Relaxed structures: Fm-3m Ir(110) on Pm-3m TiRe(110)

4 cells of Ir(110) on 3 of TiRe(110), with [1-10] along [1-11]; the film is strained by −1.0% and −1.0% in the plane and +0.8% along its normal. The learned potential PET-MAD placed the film on the substrate, for up to three pairs of terminations. DFT then relaxed up to 6 Å on each side of the interface, with the rest of the substrate held and the rest of the film rigid, and the same atoms of each slab alone.

The interface (Ir36Re18Ti18), relaxed in r2SCAN+rVV10:
72
Lattice="3.0969 4.3797 0 -6.1938 4.3797 0 0 0 38.4" pbc="T T F"
Ti 0.002 2.188 7.339
Ti -3.095 6.567 7.339
Ti 0.002 6.567 7.339
Re -4.645 4.374 7.418
Re -1.548 4.374 7.418
Re 1.549 4.374 7.418
Re -1.547 2.188 9.474
Ti -6.192 4.378 9.535
Ti -3.095 4.378 9.535
Ti 0.002 4.378 9.535
Re -4.644 6.568 9.474
Re -1.547 6.568 9.474
Ti -0.001 2.19 11.684
Re -4.645 4.379 11.694
Re -1.548 4.379 11.694
Re 1.549 4.379 11.694
Ti -3.098 6.569 11.684
Ti -0.001 6.569 11.684
Re -1.559 2.187 13.867
Ti -6.188 4.382 13.866
Ti -3.097 4.38 13.891
Ti -0.006 4.379 13.866
Re -4.635 6.573 13.867
Re -1.548 6.57 13.884
Ti 0.001 2.192 16.002
Ti -3.062 6.592 16.049
Re -4.615 4.404 16.111
Re -1.576 4.359 16.112
Re 1.549 4.381 16.063
Ti -0.032 6.55 16.05
Ti 0.007 0.148 18.204
Re -1.667 2.147 18.208
Ti -0.003 4.237 18.206
Re -4.523 6.619 18.206
Ti -3.096 4.382 18.341
Re -1.547 6.572 18.405
Ir 0.018 5.568 20.326
Ir -3.113 7.585 20.326
Ir -1.485 3.345 20.368
Ir -4.707 5.428 20.368
Ir -0.777 1.092 21.658
Ir -3.874 3.309 21.666
Ir 0.78 3.302 21.657
Ir -2.318 5.464 21.667
Ir -1.552 3.283 23.049
Ir -4.64 5.49 23.049
Ir -0.005 5.477 23.023
Ir -3.09 7.676 23.024
Ir -0.777 1.104 24.396
Ir -3.869 3.292 24.398
Ir 0.779 3.29 24.396
Ir -2.322 5.482 24.398
Ir -1.547 3.292 25.779
Ir -4.644 5.482 25.779
Ir 0.001 5.482 25.779
Ir -3.096 7.672 25.779
Ir -0.773 1.101 27.103
Ir -3.87 3.291 27.103
Ir 0.776 3.291 27.103
Ir -2.321 5.481 27.103
Ir -1.546 3.291 28.489
Ir -4.643 5.481 28.489
Ir 0.002 5.481 28.489
Ir -3.095 7.671 28.489
Ir -0.77 1.101 29.892
Ir -3.867 3.29 29.892
Ir 0.778 3.29 29.892
Ir -2.319 5.48 29.892
Ir -1.543 3.288 31.109
Ir -4.64 5.478 31.109
Ir 0.005 5.478 31.109
Ir -3.091 7.668 31.109

The strained slab of Fm-3m Ir(110) alone (Ir36), relaxed in r2SCAN+rVV10:
36
Lattice="3.0969 4.3797 0 -6.1938 4.3797 0 0 0 24" pbc="T T F"
Ir -1.546 3.297 6.664
Ir -4.643 5.487 6.664
Ir 0.003 5.487 6.664
Ir -3.094 7.677 6.664
Ir -0.772 1.107 7.886
Ir -3.869 3.297 7.886
Ir 0.777 3.297 7.886
Ir -2.32 5.487 7.886
Ir -1.546 3.297 9.298
Ir -4.643 5.487 9.298
Ir 0.002 5.487 9.298
Ir -3.095 7.677 9.298
Ir -0.772 1.107 10.649
Ir -3.869 3.297 10.649
Ir 0.777 3.297 10.649
Ir -2.32 5.487 10.649
Ir -1.546 3.298 12.009
Ir -4.643 5.487 12.009
Ir 0.002 5.487 12.009
Ir -3.095 7.677 12.009
Ir -0.772 1.107 13.333
Ir -3.869 3.297 13.333
Ir 0.777 3.297 13.333
Ir -2.32 5.487 13.333
Ir -1.545 3.296 14.719
Ir -4.642 5.486 14.719
Ir 0.003 5.486 14.719
Ir -3.093 7.676 14.719
Ir -0.769 1.106 16.123
Ir -3.866 3.296 16.123
Ir 0.779 3.296 16.123
Ir -2.317 5.486 16.123
Ir -1.542 3.294 17.339
Ir -4.639 5.484 17.339
Ir 0.007 5.484 17.339
Ir -3.09 7.673 17.339
